Relaxed structures: amorphous Hf oxynitride with 5% N

A learned potential made each cell by melting and quenching, and DFT then relaxed it at 0 K.

A cell of the glass, with its volume free (Hf35N4O64), relaxed in r2SCAN+rVV10:
103
Lattice="10.7642 0 0 0 10.7642 0 0 0 10.7642" pbc="T T T"
Hf 9.939 10.006 0.11
O 5.453 1.862 0.356
Hf 9.345 6.536 0.711
O 7.931 10.531 0.743
Hf 4.155 3.995 0.826
O 2.077 4.388 0.79
Hf 2.427 6.426 0.787
O 10.392 1.126 0.915
O 5.253 7.847 0.878
Hf 3.699 9.319 0.982
N 3.064 0.681 1.166
O 6.113 4.647 1.192
Hf 9.655 3.128 1.316
O 0.858 9.699 1.357
Hf 7.093 8.785 1.527
O 0.522 6.7 1.564
O 9.361 8.479 1.607
O 7.428 6.675 1.676
O 5.475 10.057 1.691
O 9.154 4.997 2.053
Hf 1.211 0.866 2.25
O 3.753 5.579 2.189
Hf 4.929 1.13 2.29
O 2.761 7.955 2.294
O 0.417 2.959 2.562
O 8.132 2.87 2.69
O 4.526 3.078 2.71
Hf 0.647 8.29 2.819
Hf 7.351 4.869 2.892
O 6.546 0.739 3.462
O 6.904 8.645 3.63
O 2.101 1.871 3.832
Hf 3.669 6.708 3.839
O 1.27 10.105 3.766
O 4.081 0.223 3.891
O 10.127 1.123 4
O 8.289 6.051 4.343
Hf 8.071 1.667 4.364
O 10.052 8.366 4.409
O 5.451 5.743 4.531
O 4.307 8.485 4.514
Hf 4.583 3.765 4.571
O 1.814 7.329 4.554
Hf 0.448 2.933 4.66
O 2.862 4.842 4.746
O 6.677 3.456 4.754
Hf 5.696 10.032 4.753
Hf 8.136 8.073 5.135
O 8.398 10.231 5.082
Hf 10.487 10.25 5.148
O 0.107 4.913 5.279
Hf 2.832 0.886 5.41
O 9.218 3.053 5.419
N 4.285 2.264 5.892
O 6.819 0.982 6.029
Hf 8.886 4.975 5.987
Hf 2.755 8.628 6.058
Hf 1.663 5.775 6.168
N 1.49 2.258 6.342
O 3.692 6.748 6.287
O 1.455 10.209 6.322
O 6.47 8.962 6.378
O 4.22 10.169 6.391
O 7.6 6.641 6.597
O 9.884 0.644 6.733
Hf 5.566 6.141 6.7
Hf 6.243 2.654 7.022
O 1.136 7.51 7.036
O 4.882 4.368 7.062
O 8.988 8.713 7.149
Hf 8.1 10.596 7.303
O 7.524 4.229 7.356
Hf 3.205 2.952 7.557
O 2.082 4.634 7.75
O 9.671 5.578 7.806
O 3.143 8.613 8.046
Hf 0.558 1.039 8.07
Hf 5.088 9.177 8.113
O 2.616 1.084 8.331
O 7.788 1.964 8.254
O 5.072 2.041 8.505
O 5.77 7.223 8.471
Hf 8.508 7.231 8.52
O 6.565 10.421 8.666
N 10.731 2.787 8.872
Hf 8.887 3.757 8.976
Hf 1.333 8.153 8.977
O 9.021 0.063 9.229
O 0.701 10.082 9.337
Hf 1.257 4.248 9.675
O 1.42 6.232 9.713
O 3.124 3.145 9.786
O 7.965 5.591 9.829
O 10.075 7.809 9.752
O 4.395 10.02 9.886
Hf 3.801 1.169 9.967
Hf 7.254 1.046 10.078
O 7.591 7.979 10.304
O 4.246 5.61 10.387
O 2.621 8.185 10.522
O 8.213 2.736 10.629
O 10.168 4.604 10.615
Hf 6.131 6.33 10.676

A cell of the glass, with its volume free (Hf33N2O63), relaxed in r2SCAN+rVV10:
98
Lattice="10.7274 0 0 0 10.7274 0 0 0 10.7274" pbc="T T T"
Hf 1.117 3.038 0.047
O 5.12 4.869 0.001
O 0.44 1.144 0.177
Hf 4.459 1.431 0.191
O 3.111 3.021 0.208
Hf 6.169 9.416 0.435
Hf 9.111 8.019 0.522
O 0.118 6.959 0.606
Hf 6.796 4.051 0.822
O 2.912 0.328 0.971
Hf 9.193 1.354 1.005
O 10.026 3.172 1.169
O 3.008 6.312 1.178
O 4.791 8.398 1.349
O 7.945 10.374 1.268
Hf 10.175 5.172 1.407
O 5.396 0.226 1.646
Hf 3.793 4.514 1.624
O 8.189 5.479 1.58
O 5.104 2.716 1.71
O 7.384 8.035 1.714
O 1.735 8.934 1.677
O 7.585 2.402 1.759
O 1.417 4.328 1.755
O 5.764 5.053 2.34
Hf 3.586 9.607 2.279
O 9.918 8.479 2.495
O 9.752 0.618 2.774
Hf 6.886 6.525 3.096
Hf 8.471 9.715 3.126
O 10.669 5.968 3.169
Hf 6.261 1.661 3.262
O 1.093 2.319 3.547
O 3.217 4.06 3.515
Hf 0.979 7.897 3.508
O 3.57 0.304 3.745
Hf 1.143 4.473 3.937
O 3.237 8.37 3.938
O 6.699 10.583 4.086
Hf 3.009 2.207 4.349
O 5.378 6.717 4.308
O 7.742 8.232 4.345
Hf 10.069 1.727 4.442
O 7.949 2.342 4.51
O 1.22 9.7 4.533
O 7.952 5.595 4.57
O 1.987 6.261 4.583
N 5.075 2.363 4.745
O 10.058 3.772 4.874
O 9.105 10.483 5.051
O 10.537 7.826 5.258
Hf 3.814 6.666 5.387
Hf 3.155 9.831 5.416
O 1.942 3.524 5.705
Hf 8.175 3.953 5.735
Hf 8.72 7.23 5.769
O 0.357 1.106 6.017
Hf 7.172 9.875 6.027
O 3.053 1.145 6.113
Hf 10.718 9.735 6.221
Hf 5.049 1.816 6.644
O 6.679 7.991 6.628
O 3.806 8.229 6.633
O 5.104 10.44 6.649
O 3.805 5.334 6.877
O 6.546 3.177 6.997
O 1.956 9.806 7.04
O 8.431 5.782 7.114
N 8.944 8.868 7.164
O 7.543 0.555 7.515
O 9.103 3.332 7.516
Hf 2.028 4.46 7.454
Hf 1.654 1.214 7.644
O 0.472 5.631 7.626
O 3.742 2.851 7.843
O 0.028 0.055 8.207
O 6.22 5.586 8.405
Hf 7.054 7.316 8.471
Hf 3.945 9.317 8.474
Hf 7.618 2.457 8.625
O 1.172 2.912 8.656
Hf 9.567 5.042 8.666
Hf 4.743 4.442 8.809
Hf 8.971 10.169 8.782
O 2.707 0.311 9.16
O 2.867 5.259 9.245
O 5.338 8.132 9.242
O 8.754 6.65 9.649
O 2.416 8.445 9.64
O 5.825 2.648 9.677
O 8.519 1.138 9.834
O 7.712 8.892 9.831
O 5.162 10.593 9.751
O 8.184 3.945 9.926
O 0.296 4.855 10.182
Hf 1.915 6.606 10.394
O 10.196 9.462 10.398
Hf 1.451 10.096 10.645

A cell of the glass, with its volume free (Hf34N4O62), relaxed in r2SCAN+rVV10:
100
Lattice="10.7339 0 0 0 10.7339 0 0 0 10.7339" pbc="T T T"
Hf 7.165 5.141 0.14
Hf 5.427 7.753 0.174
O 1.34 10.471 0.331
N 8.544 2.803 0.377
O 1.458 7.571 0.425
O 3.888 9.206 0.483
O 3.668 1.277 0.611
O 2.952 3.813 0.668
O 5.548 3.896 0.974
Hf 5.192 10.638 0.951
O 4.564 6.415 1.431
O 7.08 6.735 1.363
O 8.281 10.718 1.405
O 10.684 4.3 1.453
O 9.926 7.194 1.494
Hf 10.258 10.21 1.465
Hf 6.975 2.493 1.724
O 0.172 1.362 1.837
Hf 2.221 0.854 2.016
O 5.935 8.946 2.021
O 7.966 4.449 2.115
O 2.223 5.685 2.055
Hf 3.868 4.33 2.451
Hf 1.1 7.275 2.489
O 6.088 0.805 2.606
Hf 9.846 2.98 2.616
O 1.274 9.385 2.632
Hf 8.706 6.272 2.919
O 3.832 10.605 2.918
Hf 5.728 7.037 3.114
Hf 7.515 9.903 3.104
N 3.111 2.523 3.196
O 8.125 2.208 3.398
O 5.643 3.285 3.379
O 7.766 7.971 3.534
O 9.574 10.152 3.519
O 4.384 5.642 3.915
O 10.497 6.679 3.916
O 2.424 7.51 4.028
Hf 4.769 1.509 4.089
O 6.956 5.746 4.07
O 1.816 0.556 4.228
O 0.115 2.307 4.234
O 9.301 4.477 4.228
Hf 2.792 9.436 4.344
O 4.815 8.264 4.421
Hf 7.339 3.841 4.559
O 1.957 4.68 4.682
Hf 1.901 2.663 4.975
O 6.732 10.198 4.997
Hf 10.624 0.137 5.073
Hf 3.172 6.204 5.433
O 6.364 2.117 5.451
Hf 0.069 5.272 5.457
O 1.161 9.307 5.697
O 3.815 2.261 5.839
O 4.081 10.364 5.808
O 9.32 1.47 6.084
Hf 5.569 8.72 6.228
O 1.307 6.633 6.33
O 9.449 9.693 6.365
Hf 7.634 0.474 6.505
O 0.563 3.664 6.572
O 7.119 4.364 6.563
O 9.487 6.306 6.611
O 1.309 1.179 6.673
O 4.301 4.903 6.697
O 3.904 7.616 6.837
O 6.404 7.011 6.932
Hf 10.66 8.113 6.908
Hf 5.442 3.158 7.066
Hf 3.175 0.739 7.275
O 6.851 9.612 7.55
Hf 10.492 2.236 7.666
O 6.461 1.497 7.794
Hf 7.909 5.965 7.879
Hf 4.685 6.264 8.214
O 3.996 2.202 8.375
O 9.002 3.387 8.396
O 8.915 7.82 8.472
O 3.228 10.067 8.55
O 8.74 0.59 8.64
O 0.769 8.281 8.701
O 6.219 3.743 9.09
Hf 8.075 9.509 9.242
O 3.803 4.804 9.347
Hf 7.623 2.207 9.357
O 0.603 2.494 9.404
N 6.315 6.507 9.48
O 3.645 7.316 9.653
O 0.812 5.505 9.804
N 8.882 5.57 9.852
Hf 2.28 9.096 9.972
Hf 10.248 7.181 10.148
Hf 4.364 2.968 10.223
Hf 10.229 3.926 10.275
O 6.381 9.516 10.282
O 9.631 9.16 10.53
O 6.111 1.548 10.709
Hf 2.57 5.754 10.727

A cell of the glass, with its volume free (Hf35N4O64), relaxed in r2SCAN+rVV10:
103
Lattice="10.7095 0 0 0 10.7095 0 0 0 10.7095" pbc="T T T"
Hf 8.858 1.481 0.061
O 1.461 8.605 0.117
Hf 5.811 3.72 0.226
O 7.39 0.1 0.491
O 2.66 0.038 0.716
O 9.912 3.137 0.788
O 7.186 8.052 0.845
Hf 1.212 3.387 0.92
Hf 3.415 5.822 0.85
O 7.815 5.551 1.033
O 9.903 9.172 0.99
O 5.044 9.858 0.999
Hf 0.679 10.693 1.304
O 4.576 7.432 1.53
Hf 0.176 7.417 1.632
N 5.177 5.015 1.709
Hf 3.289 8.991 1.777
Hf 5.425 1.01 1.857
O 9.333 0.775 1.999
O 6.595 2.842 2.096
O 2.534 4.293 2.131
Hf 8.218 9.552 2.124
O 10.68 5.268 2.233
O 2.079 6.851 2.23
O 1.233 1.74 2.251
Hf 8.932 4.311 2.294
Hf 6.432 6.594 2.294
O 4.095 2.354 2.62
O 1.289 9.27 2.69
O 9.362 7.699 2.907
O 3.93 10.681 3.126
N 6.721 0.245 3.263
Hf 5.043 3.921 3.45
O 7.847 5.448 3.544
O 6.946 8.35 3.452
Hf 2.573 1.586 3.767
Hf 1.634 5.239 3.762
O 9.271 3.02 3.881
O 3.684 8.403 3.868
O 9.092 10.023 3.986
Hf 8.421 1.171 4.104
O 5.606 5.919 4.17
Hf 5.39 9.61 4.254
O 3.48 4.724 4.6
O 1.497 3.171 4.712
Hf 1.826 8.804 4.704
Hf 8.636 8.223 4.831
O 1.632 0.22 4.89
O 10.625 5.112 4.858
O 6.225 3.39 5.029
N 1.996 6.757 5.213
O 3.852 2.279 5.263
O 10.607 8.403 5.366
Hf 7.286 5.142 5.494
O 5.549 8.048 5.536
Hf 4.163 6.467 5.586
O 9.842 1.176 5.847
Hf 10.376 3.238 5.806
O 7.356 1.21 5.888
O 8.754 6.579 5.997
O 5.081 10.542 6.047
Hf 0.21 6.577 6.265
Hf 5.505 1.88 6.399
O 7.663 9.222 6.353
O 8.576 3.882 6.532
Hf 2.706 3.355 6.615
O 2.243 9.271 6.633
O 5.928 5.773 6.791
Hf 0.991 0.223 6.892
O 1.084 2.234 7.096
O 3.527 5.058 7.238
Hf 8.405 0.218 7.31
O 0.619 4.71 7.312
Hf 5.719 8.985 7.281
O 4.062 7.596 7.418
O 10.145 9.994 7.731
O 3.713 1.976 7.776
O 6.146 3.02 7.86
N 0.74 7.448 8.257
O 6.728 10.51 8.413
Hf 7.887 3.621 8.474
O 8.831 1.785 8.607
Hf 4.808 5.906 8.611
Hf 2.657 8.52 8.616
O 1.875 10.486 8.737
O 9.057 5.303 8.897
O 6.202 7.653 8.981
O 4.406 9.73 9.044
Hf 0.334 5.679 9.141
O 8.462 8.642 9.38
O 6.575 5.147 9.463
Hf 3.309 1.034 9.634
Hf 10.394 8.979 9.562
O 3.483 7.014 9.811
O 4.162 4.556 10.04
Hf 7.94 6.705 9.995
O 10.459 0.34 10.24
O 1.98 2.371 10.182
Hf 6.268 9.427 10.16
O 7.609 2.999 10.393
O 1.528 5.145 10.598
O 10.022 6.905 10.557
O 4.953 1.835 10.665

A cell of the glass, with its volume free (Hf33N2O63), relaxed in r2SCAN+rVV10:
98
Lattice="10.5449 0 0 0 10.5449 0 0 0 10.5449" pbc="T T T"
O 6.802 1.069 0.047
Hf 7.65 2.956 0.13
O 9.019 4.555 0.068
Hf 4.966 7.085 0.212
O 0.394 8.235 0.369
O 1.074 3.19 0.682
O 3.215 10.281 0.676
O 9.108 10.159 0.769
Hf 2.444 4.795 1.036
O 8.214 7.595 1.052
Hf 7.036 9.866 1.091
Hf 2.298 8.523 1.339
Hf 0.199 1.342 1.384
O 3.189 6.631 1.534
O 3.992 3.517 1.583
O 5.792 5.682 1.57
Hf 3.991 1.339 1.717
O 10.185 6.242 1.79
O 5.679 8.247 1.886
O 7.167 3.189 2.107
Hf 9.822 8.531 2.177
O 0.721 10.04 2.189
O 5.593 0.234 2.302
N 2.061 1.562 2.486
Hf 7.122 6.883 2.575
O 9.256 1.632 2.883
O 7.983 9.424 2.864
Hf 5.475 4.116 3.024
O 1.795 4.69 2.972
O 3.343 9.352 3.02
O 1.16 7.893 3.098
Hf 0.381 6.063 3.548
O 4.311 2.293 3.744
O 9.038 7.201 3.651
O 7.283 5.227 3.763
Hf 2.417 2.981 3.914
Hf 5.276 9.256 3.894
Hf 8.295 3.304 3.993
Hf 1.756 10.139 3.996
O 9.986 4.353 4.241
Hf 8.582 0.262 4.27
O 6.581 7.664 4.334
O 4.304 5.053 4.37
O 10.207 9.699 4.59
O 6.375 3.116 4.681
O 6.583 0.096 4.796
O 1.624 1.359 5.011
O 4.338 8.013 5.241
O 4.099 10.539 5.287
Hf 8.143 6.621 5.384
N 8.652 1.883 5.493
Hf 5.4 1.62 5.587
O 1.645 3.812 5.69
O 10.439 6.548 5.682
O 1.866 8.945 5.674
Hf 4.668 6.172 5.965
O 8.323 4.704 6.216
Hf 10.392 4.534 6.354
O 8.537 8.245 6.523
Hf 0.016 8.697 6.457
O 6.543 6.55 6.7
Hf 3.628 9.211 6.787
Hf 1.819 2.055 6.88
O 3.866 2.346 6.897
O 5.068 4.61 7.311
O 3.338 7.003 7.29
O 5.836 9.224 7.312
O 6.394 1.577 7.384
O 10.089 10.462 7.424
O 2.154 0.196 7.511
Hf 8.629 1.527 7.451
O 10.478 2.717 7.548
O 0.82 5.135 7.975
Hf 7.057 4.858 8.055
Hf 7.183 8.024 8.19
O 0.769 8.15 8.272
O 8.232 3.212 8.522
O 8.583 6.025 8.514
O 7.961 10.407 8.59
O 4.076 9.972 8.659
Hf 4.235 3.484 8.769
Hf 2.045 6.647 8.778
Hf 5.913 0.229 8.85
O 2.197 2.679 8.879
O 6.109 6.51 9.225
Hf 2.705 0.634 9.436
O 8.837 8.188 9.351
Hf 9.913 9.79 9.427
Hf 0.075 3.661 9.543
O 6.083 3.778 9.627
O 3.475 5.132 9.712
O 4.373 1.712 9.973
O 3.157 7.868 10.022
O 6.166 8.954 10.013
O 0.886 0.383 10.195
O 9.498 2.048 10.336
O 0.949 5.595 10.285
Hf 9.542 6.537 10.356

A cell of the glass, with its volume free (Hf34N4O62), relaxed in r2SCAN+rVV10:
100
Lattice="10.5811 0 0 0 10.5811 0 0 0 10.5811" pbc="T T T"
O 6.787 5.639 0.102
Hf 10.54 10.213 0.183
Hf 2.797 3.204 0.278
Hf 0.54 5.594 0.37
O 4.586 7.076 0.495
Hf 5.363 9.669 0.527
O 1.354 1.374 0.563
Hf 8.208 7.253 0.791
O 6.976 0.363 1.031
O 4.647 3.832 0.955
O 4.34 0.959 1.105
O 8.404 3.775 1.083
Hf 10.088 2.65 1.18
O 1.13 3.894 1.234
O 1.58 7.171 1.285
O 9.244 8.948 1.387
Hf 5.399 5.563 1.684
O 1.03 9.682 1.797
N 9.747 6.223 1.888
O 3.648 9.314 1.913
Hf 2.462 0.505 2.101
Hf 5.014 2.419 2.411
O 2.996 2.515 2.446
O 7.16 6.449 2.364
O 9.416 1.052 2.458
O 6.178 8.93 2.519
Hf 0.236 7.903 2.578
Hf 7.8 10.388 2.871
Hf 8.387 4.706 3.028
O 10.028 3.5 3.074
N 6.371 3.939 3.172
O 5.974 0.826 3.45
O 4.825 6.343 3.495
Hf 4.598 9.599 3.738
O 1.178 1.247 3.803
O 8.323 8.62 3.883
O 3.303 0.457 4.127
O 2.703 4.43 4.22
Hf 6.581 7.376 4.173
O 0.326 9.098 4.269
Hf 9.896 1.918 4.395
O 0.339 6.619 4.371
O 4.605 2.741 4.491
O 8.111 0.875 4.656
O 8.224 6.18 4.685
O 3.106 8.561 4.763
Hf 2.608 2.381 4.895
Hf 6.629 2.279 4.975
O 8.38 3.496 4.969
Hf 4.59 4.822 5.09
N 5.726 8.98 5.336
Hf 1.34 5.252 5.351
Hf 9.556 7.967 5.358
Hf 1.767 10.015 5.436
O 0.675 3.231 5.627
O 5.858 6.307 5.831
O 10.476 0.604 5.873
O 3.097 6.152 6.159
O 6.152 3.841 6.299
Hf 7.842 5.096 6.434
O 2.427 1.142 6.508
Hf 4.183 7.911 6.483
O 5.775 1.27 6.583
O 3.507 3.69 6.634
O 8.376 9.11 6.629
O 0.39 8.74 6.85
O 9.385 6.548 6.869
O 3.002 9.424 7.147
Hf 6.583 9.973 7.117
O 0.943 5.078 7.327
Hf 9.773 10.447 7.531
O 8.946 3.852 7.627
O 8.102 0.806 7.829
O 5.778 8.234 7.799
Hf 0.292 3.189 7.911
Hf 5.108 2.852 7.954
O 7.219 5.745 8.233
Hf 2.813 5.22 8.275
O 0.604 1.07 8.449
Hf 10.257 7.491 8.386
Hf 2.614 0.259 8.552
O 3.702 7.11 8.552
O 4.752 4.775 8.655
O 1.968 3.422 8.956
O 3.79 1.799 9.109
O 6.046 10.476 9.108
Hf 5.71 6.738 9.185
O 1.282 6.754 9.244
O 9.492 9.169 9.228
N 6.713 2.916 9.276
Hf 8.081 4.378 9.587
O 1.424 9.391 9.635
Hf 7.422 1.138 9.753
O 10.141 3.829 9.823
O 3.807 9.537 9.82
O 9.327 6.379 9.86
Hf 2.797 7.837 10.331
O 6.741 8.23 10.346
O 9.341 1.22 10.409
O 2.685 5.241 10.428
